Relaxed surfaces of Y3BiO3 (C2/m)

Miller indices refer to the conventional cell with roughly a = 13.0 Å, b = 3.9 Å, c = 11.6 Å, beta = 118.4°. A slab's termination, or an adsorbate's site, needn't be the most stable one. Unless it was free, the lattice is the bulk crystal's, which may come from another functional.

A (10-2) slab (8 Bi, 24 O and 24 Y atoms), relaxed in PBEsol:
56
Lattice="3.8786 0 0 0 22.8574 0 0 0 25.4419" pbc="T T F"
O 0 3.267 7.644
O 1.939 13.512 7.865
Bi 0 6.941 8.14
Bi 1.939 21.447 8.114
Y 1.939 4.111 8.303
Y 1.939 15.681 8.289
Y 1.939 9.513 8.387
Y 0 18.852 8.426
Y 0 1.281 8.518
O 0 10.641 8.689
Y 0 12.893 8.697
O 1.939 17.841 8.976
O 1.939 2.065 9.14
O 0 15.25 9.171
O 1.939 9.261 10.458
O 0 19.148 10.56
O 0 0.762 10.871
Y 0 21.4 10.855
Y 1.939 7.075 11.09
Y 0 10.041 11.224
Y 1.939 1.828 11.327
Bi 0 4.389 11.28
Bi 1.939 12.722 11.352
Y 1.939 18.512 11.372
Y 0 15.289 11.451
O 1.939 16.344 11.748
O 0 7.905 11.852
O 1.939 21.013 11.889
O 1.939 1.844 13.553
O 0 14.952 13.59
O 1.939 6.514 13.694
Y 0 7.568 13.991
Y 1.939 4.346 14.069
Bi 1.939 10.135 14.09
Y 1.939 21.029 14.115
Y 0 12.816 14.218
Bi 0 18.469 14.162
Y 1.939 15.783 14.352
Y 0 1.457 14.587
O 0 22.095 14.571
O 0 3.71 14.882
O 1.939 13.597 14.984
O 0 7.607 16.271
O 1.939 20.793 16.302
O 1.939 5.017 16.466
Y 0 9.964 16.745
O 0 12.217 16.753
Y 0 21.576 16.923
Y 0 4.006 17.015
Y 1.939 13.344 17.055
Y 1.939 18.747 17.139
Y 1.939 7.176 17.153
Bi 1.939 1.41 17.328
Bi 0 15.916 17.302
O 1.939 9.346 17.577
O 0 19.591 17.798

A (100) slab (4 Bi, 12 O and 12 Y atoms), relaxed in PBEsol:
28
Lattice="3.8786 0 0 0 11.6192 0 0 0 25.2924" pbc="T T F"
O 0 2.112 7.763
Bi 1.939 7.07 8.091
Y 0 4.275 8.449
Y 0 9.591 8.478
Y 1.939 1.444 8.566
O 1.939 10.72 8.706
O 1.939 3.575 9.141
O 0 4.914 10.55
O 0 9.351 10.65
Y 0 7.052 10.886
Y 1.939 10.464 11.143
Bi 0 1.341 11.261
Y 1.939 4.116 11.322
O 1.939 6.71 11.962
O 1.939 10.317 13.33
Y 1.939 1.293 13.971
Bi 0 4.067 14.031
Y 1.939 6.564 14.149
Y 0 9.975 14.406
O 0 7.676 14.642
O 0 0.494 14.743
O 1.939 1.833 16.152
O 1.939 6.307 16.587
Y 1.939 3.964 16.726
Y 0 1.133 16.843
Y 0 7.437 16.815
Bi 1.939 9.958 17.201
O 0 3.296 17.529

A (20-1) slab (4 Bi, 12 O and 12 Y atoms), relaxed in PBEsol:
28
Lattice="3.8786 0 0 1.9393 10.2516 0 0 0 27.489" pbc="T T F"
Bi 3.879 7.878 7.561
Y 1.939 1.028 8.375
Y 1.939 5.183 9.226
O 3.879 0.757 9.338
O 1.939 2.766 9.685
Y 1.939 8.78 10.057
O 3.879 4.789 10.158
Y 3.879 2.621 10.828
O 1.939 6.698 10.759
O 3.879 8.772 11.189
Y 3.879 6.457 11.79
O 3.879 0.891 12.474
Y 3.879 10.054 12.932
Bi 1.939 4.134 13.191
Bi 1.939 7.924 14.298
Y 3.879 2.005 14.557
O 1.939 0.916 15.015
Y 3.879 5.601 15.699
O 3.879 3.286 16.3
O 1.939 5.36 16.73
Y 3.879 9.437 16.661
O 3.879 7.27 17.331
Y 1.939 3.278 17.432
O 1.939 9.292 17.804
O 1.939 1.05 18.151
Y 1.939 6.875 18.263
Y 3.879 0.779 19.114
Bi 3.879 4.18 19.928

A (31-2) slab (8 Bi, 24 O and 24 Y atoms), relaxed in PBEsol:
56
Lattice="8.7238 0 0 0.5855 10.417 0 0 0 26.3968" pbc="T T F"
O 2.663 2.819 8.246
O 1.806 6.638 8.25
Bi 6.465 2.888 8.396
O 0.525 0.079 8.478
Bi 5.522 7.669 8.566
Y 0.655 2.256 8.907
Y 7.783 9.908 8.934
Y 2.947 4.951 8.952
Y 8.529 6.22 9.027
Y 2.278 8.669 9.035
Y 3.927 1.43 9.087
O 0.943 4.412 9.616
O 8.967 8.294 9.769
O 3.419 10.318 10.306
O 7.101 10.076 11.027
O 0.277 2.017 11.067
O 8.074 6.068 11.139
Y 5.07 9.159 11.468
Y 6.857 1.844 11.617
Bi 3.853 3.061 11.713
Bi 2.88 6.761 11.697
Y 0.596 4.308 11.802
Y 6.02 5.612 11.81
Y 8.404 8.17 11.889
Y 1.717 0.7 12.091
O 7.261 3.844 12.433
O 6.353 7.774 12.615
O 0.818 9.75 13.105
O 3.904 9.931 13.291
O 6.507 1.489 13.782
O 5.599 5.42 13.964
Y 2.419 8.563 14.306
Y 4.456 1.094 14.508
Y 6.84 3.651 14.586
Y 3.541 4.955 14.595
Bi 1.256 2.503 14.7
Bi 9.007 6.202 14.684
Y 6.003 7.42 14.779
Y 7.79 0.105 14.929
O 4.786 3.196 15.258
O 3.859 7.247 15.33
O 6.345 9.604 15.37
O 1.303 9.362 16.09
O 3.893 0.969 16.627
O 3.193 4.852 16.78
Y 8.933 7.834 17.309
Y 1.858 0.595 17.362
Y 4.331 3.044 17.37
Y 1.189 4.313 17.445
Y 3.482 7.007 17.489
Y 5.663 9.772 17.462
Bi 7.338 1.595 17.831
O 3.612 9.184 17.919
Bi 6.395 6.375 18.001
O 2.33 2.625 18.147
O 1.473 6.445 18.151
